Relaxed crystal structures

CuSn2Te3 (R3m), no spin, relaxed in r2SCAN+rVV10:
{"group": "R3m", "cell": {"a": 4.27, "c": 33.267}, "sites": [["Te", "3a", 0, 0, 0], ["Sn", "3a", 0, 0, 0.3829], ["Te", "3a", 0, 0, 0.7828], ["Sn", "3a", 0, 0, 0.169], ["Te", "3a", 0, 0, 0.5666], ["Cu", "3a", 0, 0, 0.923]]}
